Relaxed structures: BaCuAlH6

In BaCuAlH6, every Cu atom was replaced by Ag or Au. Each began in the structure of BaCuAlH6, and the atoms and the lattice relaxed within its symmetry.

BaCuAlH6 (F-43m), unstable to distortion according to a learned potential, relaxed in PBEsol (VASP):
{"group": "F-43m", "cell": {"a": 7.412}, "sites": [["Al", "4d", 0.25, 0.25, 0.75], ["Ba", "4b", 0, 0, 0.5], ["Cu", "4c", 0.25, 0.25, 0.25], ["H", "24g", 0.0023, 0.25, 0.75]]}

BaCuAlH6 (F-43m), unstable to distortion according to a learned potential, relaxed in r2SCAN+D4 (VASP):
{"group": "F-43m", "cell": {"a": 7.463}, "sites": [["Al", "4d", 0.25, 0.25, 0.75], ["Ba", "4b", 0, 0, 0.5], ["Cu", "4c", 0.25, 0.25, 0.25], ["H", "24g", 0.0075, 0.25, 0.75]]}

BaCuAlH6 (F-43m), unstable to distortion according to a learned potential, relaxed in LDA (SIESTA):
{"group": "F-43m", "cell": {"a": 7.384}, "sites": [["Al", "4d", 0.25, 0.25, 0.75], ["Ba", "4b", 0, 0, 0.5], ["Cu", "4c", 0.25, 0.25, 0.25], ["H", "24g", 0, 0.25, 0.25]]}

BaAgAlH6 (F-43m), relaxed in LDA (SIESTA):
{"group": "F-43m", "cell": {"a": 7.625}, "sites": [["Ag", "4c", 0.25, 0.25, 0.25], ["Al", "4d", 0.25, 0.25, 0.75], ["Ba", "4b", 0, 0, 0.5], ["H", "24g", 0.0123, 0.25, 0.75]]}

BaAuAlH6 (F-43m), unstable to distortion according to a learned potential, relaxed in r2SCAN+D4 (VASP):
{"group": "F-43m", "cell": {"a": 7.708}, "sites": [["Al", "4d", 0.25, 0.25, 0.75], ["Au", "4c", 0.25, 0.25, 0.25], ["Ba", "4b", 0, 0, 0.5], ["H", "24g", 0.0127, 0.25, 0.75]]}

BaAuAlH6 (F-43m), unstable to distortion according to a learned potential, relaxed in LDA (SIESTA):
{"group": "F-43m", "cell": {"a": 7.635}, "sites": [["Al", "4d", 0.25, 0.25, 0.75], ["Au", "4c", 0.25, 0.25, 0.25], ["Ba", "4b", 0, 0, 0.5], ["H", "24g", 0.0042, 0.25, 0.75]]}
